Relaxed structures: Pa-3 RuTe2(110) on P-3m1 HfSe2(0001)

2 cells of RuTe2(110) on 10 of HfSe2(0001), with [001] along [1-100]; the film is strained by +3.4% and +1.4% in the plane and −1.4% along its normal. The learned potential PET-MAD placed the film on the substrate, for up to three pairs of terminations. DFT then relaxed up to 6 Å on each side of the interface, with the rest of the substrate held and the rest of the film rigid, and the same atoms of each slab alone.

The interface (40 Hf, 40 Ru, 80 Se and 80 Te atoms), relaxed in r2SCAN+rVV10:
240
Lattice="0 6.5034 0 -18.7739 0 0 0 0 60.48" pbc="T T F"
Se -16.899 1.083 7.22
Se -13.144 1.083 7.22
Se -9.389 1.083 7.22
Se -5.635 1.083 7.22
Se -1.88 1.083 7.22
Se -15.022 4.334 7.22
Se -11.267 4.334 7.22
Se -7.512 4.334 7.22
Se -3.757 4.334 7.22
Se -0.003 4.334 7.22
Hf -16.901 3.245 8.774
Hf -13.146 3.245 8.774
Hf -9.391 3.245 8.774
Hf -5.636 3.245 8.774
Hf -1.881 3.245 8.774
Hf -15.023 6.497 8.774
Hf -11.268 6.497 8.774
Hf -7.514 6.497 8.774
Hf -3.759 6.497 8.774
Hf -0.004 6.497 8.774
Se -15.021 2.17 10.325
Se -11.266 2.17 10.325
Se -7.511 2.17 10.325
Se -3.756 2.17 10.325
Se -0.002 2.17 10.325
Se -16.898 5.422 10.325
Se -13.143 5.422 10.325
Se -9.389 5.422 10.325
Se -5.634 5.422 10.325
Se -1.879 5.422 10.325
Se -16.896 1.084 13.431
Se -13.142 1.084 13.431
Se -9.387 1.084 13.431
Se -5.632 1.084 13.431
Se -1.877 1.084 13.431
Se -15.019 4.336 13.431
Se -11.264 4.336 13.431
Se -7.51 4.336 13.431
Se -3.755 4.336 13.431
Se 0 4.336 13.431
Hf -15.019 0 14.986
Hf -11.264 0 14.986
Hf -7.51 0 14.986
Hf -3.755 0 14.986
Hf 0 0 14.986
Hf -16.896 3.252 14.986
Hf -13.142 3.252 14.986
Hf -9.387 3.252 14.986
Hf -5.632 3.252 14.986
Hf -1.877 3.252 14.986
Se -15.019 2.168 16.542
Se -11.264 2.168 16.542
Se -7.51 2.168 16.542
Se -3.755 2.168 16.542
Se 0 2.168 16.542
Se -16.896 5.419 16.542
Se -13.142 5.419 16.542
Se -9.387 5.419 16.542
Se -5.632 5.419 16.542
Se -1.877 5.419 16.542
Se -16.896 1.084 19.622
Se -13.142 1.084 19.622
Se -9.387 1.084 19.622
Se -5.632 1.084 19.622
Se -1.877 1.084 19.622
Se -15.019 4.336 19.622
Se -11.264 4.336 19.622
Se -7.51 4.336 19.622
Se -3.755 4.336 19.622
Se 0 4.336 19.622
Hf -15.019 0 21.177
Hf -11.264 0 21.177
Hf -7.51 0 21.177
Hf -3.755 0 21.177
Hf 0 0 21.177
Hf -16.896 3.252 21.177
Hf -13.142 3.252 21.177
Hf -9.387 3.252 21.177
Hf -5.632 3.252 21.177
Hf -1.877 3.252 21.177
Se -15.019 2.168 22.732
Se -11.264 2.168 22.732
Se -7.51 2.168 22.732
Se -3.755 2.168 22.732
Se 0 2.168 22.732
Se -16.896 5.419 22.732
Se -13.142 5.419 22.732
Se -9.387 5.419 22.732
Se -5.632 5.419 22.732
Se -1.877 5.419 22.732
Se -16.894 0.995 25.717
Se -13.152 1.029 25.722
Se -9.369 1.01 25.693
Se -15.005 4.272 25.734
Se -11.291 4.278 25.71
Se -7.446 4.302 25.745
Se -0.041 4.28 25.749
Se -1.937 1.043 25.803
Se -5.578 1.06 25.813
Se -3.76 4.34 25.844
Hf -16.894 3.147 27.237
Hf -9.375 3.179 27.203
Hf -13.136 3.182 27.307
Hf -14.996 6.437 27.288
Hf -11.269 6.448 27.253
Hf -7.488 6.481 27.271
Hf -0.025 6.455 27.261
Hf -5.63 3.228 27.38
Hf -1.89 3.217 27.356
Hf -3.755 6.483 27.448
Se -18.753 2.11 28.823
Se -11.233 2.109 28.806
Se -7.548 2.136 28.846
Se -16.894 5.317 28.782
Se -9.397 5.333 28.755
Se -15.031 2.101 28.86
Se -13.128 5.369 28.873
Se -3.756 2.165 28.955
Se -5.673 5.401 28.985
Se -1.833 5.382 28.969
Te -17.675 0 31.45
Te -8.376 6.404 31.458
Te -11.818 1.456 32.317
Te -2.382 1.477 32.28
Te -9.548 3.189 32.252
Te -0.122 3.206 32.274
Ru -6.137 5.711 32.391
Ru -1.129 5.687 32.375
Ru -10.568 5.678 32.501
Ru -15.497 5.799 32.51
Te -5.986 1.708 33.197
Te -3.643 4.79 33.216
Te -15.357 1.764 33.274
Te -13.042 4.777 33.283
Ru -3.635 2.363 34.441
Ru -17.701 2.438 34.501
Ru -13.034 2.372 34.489
Ru -8.305 2.424 34.486
Te -7.143 4.842 34.533
Te -9.478 0.015 34.608
Te -0.115 0.006 34.574
Te -16.557 4.855 34.572
Te -10.686 3.222 35.573
Te -1.319 3.22 35.573
Te -13.045 6.455 35.612
Te -3.659 6.451 35.578
Te -16.528 1.575 36.733
Te -7.132 1.575 36.72
Te -14.196 3.219 36.72
Te -4.801 3.211 36.696
Ru -15.367 5.646 36.745
Ru -10.697 5.648 36.733
Ru -5.966 5.643 36.724
Ru -1.325 5.65 36.715
Te -17.73 4.829 37.822
Te -8.343 4.829 37.822
Te -10.682 1.577 37.871
Te -1.295 1.577 37.871
Ru -17.724 2.395 38.967
Ru -13.034 2.394 38.967
Ru -8.337 2.395 38.967
Ru -3.647 2.394 38.967
Te -11.864 4.816 38.962
Te -2.477 4.816 38.962
Te -14.207 6.473 38.968
Te -4.82 6.473 38.968
Te -15.383 3.215 40.059
Te -5.996 3.215 40.059
Te -17.73 6.463 40.111
Te -8.343 6.463 40.111
Te -11.856 1.572 41.205
Te -2.469 1.572 41.205
Te -9.519 3.217 41.202
Te -0.132 3.217 41.202
Ru -15.382 5.646 41.203
Ru -10.689 5.647 41.202
Ru -5.995 5.646 41.203
Ru -1.302 5.647 41.202
Te -15.375 1.577 42.347
Te -5.988 1.577 42.347
Te -13.037 4.829 42.299
Te -3.65 4.829 42.299
Ru -17.728 2.394 43.443
Ru -13.03 2.395 43.443
Ru -8.341 2.394 43.443
Ru -3.644 2.395 43.443
Te -16.557 4.816 43.438
Te -7.17 4.816 43.438
Te -9.513 6.473 43.444
Te -0.126 6.473 43.444
Te -10.69 3.215 44.535
Te -1.303 3.215 44.535
Te -13.036 6.463 44.587
Te -3.649 6.463 44.587
Te -16.549 1.572 45.681
Te -7.162 1.572 45.681
Te -14.213 3.217 45.678
Te -4.826 3.217 45.678
Ru -15.382 5.647 45.678
Ru -10.689 5.646 45.679
Ru -5.995 5.647 45.678
Ru -1.302 5.646 45.679
Te -10.682 1.577 46.824
Te -1.295 1.577 46.824
Te -17.73 4.829 46.775
Te -8.343 4.829 46.775
Ru -17.724 2.395 47.919
Ru -13.034 2.394 47.919
Ru -8.337 2.395 47.919
Ru -3.647 2.394 47.919
Te -11.864 4.816 47.914
Te -2.477 4.816 47.914
Te -14.207 6.473 47.921
Te -4.82 6.473 47.921
Te -15.367 3.199 49.046
Te -5.981 3.199 49.046
Te -17.714 6.472 49.081
Te -8.327 6.472 49.081
Te -11.857 1.556 50.097
Te -2.47 1.556 50.097
Te -9.529 3.259 50.094
Te -0.142 3.259 50.094
Ru -15.363 5.617 50.163
Ru -5.976 5.617 50.163
Ru -10.7 5.661 50.15
Ru -1.313 5.661 50.15
Te -13.019 4.902 51.344
Te -3.632 4.902 51.344
Te -15.339 1.525 51.402
Te -5.952 1.525 51.402
Ru -17.829 2.404 52.209
Ru -8.442 2.404 52.209
Ru -12.918 2.479 52.172
Ru -3.531 2.479 52.172
Te -16.588 4.699 52.388
Te -7.201 4.699 52.388
Te -9.48 6.393 52.425
Te -0.093 6.393 52.425
Te -10.723 2.691 53.43
Te -1.336 2.691 53.43

The strained slab of Pa-3 RuTe2(110) alone (40 Ru and 80 Te atoms), relaxed in r2SCAN+rVV10:
120
Lattice="0 6.5034 0 -18.7739 0 0 0 0 35.84" pbc="T T F"
Te -17.674 5.885 6.862
Te -8.287 5.885 6.862
Te -9.52 3.098 7.824
Te -0.133 3.098 7.824
Te -11.841 1.383 7.858
Te -2.454 1.383 7.858
Ru -10.558 5.633 8.043
Ru -1.171 5.633 8.043
Ru -15.469 5.661 8.067
Ru -6.082 5.66 8.067
Te -15.399 1.617 8.85
Te -6.012 1.617 8.85
Te -13.026 4.717 8.891
Te -3.639 4.717 8.891
Ru -13.032 2.301 10.057
Ru -3.645 2.3 10.057
Ru -17.704 2.371 10.084
Ru -8.317 2.37 10.084
Te -16.539 4.78 10.153
Te -7.152 4.779 10.153
Te -9.48 6.463 10.154
Te -0.093 6.463 10.155
Te -10.687 3.16 11.161
Te -1.3 3.16 11.161
Te -13.036 6.393 11.211
Te -3.649 6.393 11.211
Te -16.53 1.516 12.324
Te -7.143 1.516 12.324
Te -14.191 3.156 12.302
Te -4.805 3.156 12.302
Ru -15.361 5.587 12.34
Ru -10.691 5.594 12.319
Ru -5.974 5.587 12.34
Ru -1.304 5.594 12.319
Te -17.726 4.774 13.418
Te -8.338 4.774 13.418
Te -10.677 1.521 13.466
Te -1.29 1.521 13.466
Ru -17.719 2.34 14.562
Ru -13.029 2.339 14.562
Ru -8.332 2.34 14.562
Ru -3.643 2.339 14.562
Te -11.859 4.76 14.557
Te -2.472 4.76 14.557
Te -14.202 6.418 14.563
Te -4.815 6.418 14.563
Te -15.378 3.159 15.654
Te -5.992 3.159 15.654
Te -17.725 6.407 15.706
Te -8.338 6.407 15.706
Te -11.851 1.516 16.8
Te -2.464 1.516 16.8
Te -9.514 3.162 16.797
Te -0.127 3.162 16.797
Ru -15.377 5.591 16.798
Ru -10.684 5.592 16.797
Ru -5.99 5.591 16.798
Ru -1.297 5.592 16.797
Te -15.37 1.521 17.943
Te -5.984 1.521 17.943
Te -13.032 4.774 17.894
Te -3.645 4.774 17.894
Ru -17.723 2.339 19.038
Ru -13.026 2.34 19.038
Ru -8.336 2.339 19.038
Ru -3.639 2.34 19.038
Te -16.552 4.76 19.033
Te -7.165 4.76 19.033
Te -9.508 6.418 19.04
Te -0.121 6.418 19.04
Te -10.685 3.159 20.131
Te -1.298 3.159 20.131
Te -13.031 6.407 20.182
Te -3.644 6.407 20.182
Te -16.544 1.516 21.277
Te -7.157 1.516 21.277
Te -14.208 3.162 21.273
Te -4.821 3.162 21.273
Ru -15.378 5.592 21.273
Ru -10.684 5.591 21.274
Ru -5.991 5.592 21.273
Ru -1.297 5.591 21.274
Te -10.677 1.521 22.419
Te -1.29 1.521 22.419
Te -17.726 4.774 22.37
Te -8.338 4.774 22.37
Ru -17.719 2.34 23.514
Ru -13.029 2.339 23.515
Ru -8.332 2.34 23.514
Ru -3.643 2.339 23.515
Te -11.859 4.76 23.509
Te -2.472 4.76 23.509
Te -14.202 6.418 23.516
Te -4.815 6.418 23.516
Te -15.363 3.143 24.641
Te -5.976 3.143 24.641
Te -17.709 6.416 24.676
Te -8.322 6.416 24.676
Te -11.852 1.5 25.692
Te -2.465 1.5 25.692
Te -9.525 3.203 25.689
Te -0.138 3.203 25.689
Ru -10.695 5.605 25.746
Ru -1.308 5.605 25.746
Ru -15.359 5.562 25.758
Ru -5.972 5.562 25.758
Te -13.014 4.847 26.94
Te -3.627 4.847 26.94
Te -15.334 1.469 26.997
Te -5.947 1.469 26.997
Ru -17.824 2.348 27.804
Ru -8.437 2.348 27.804
Ru -12.914 2.424 27.767
Ru -3.527 2.424 27.767
Te -16.583 4.643 27.983
Te -7.196 4.643 27.983
Te -9.475 6.337 28.021
Te -0.088 6.337 28.021
Te -10.718 2.635 29.025
Te -1.331 2.635 29.025
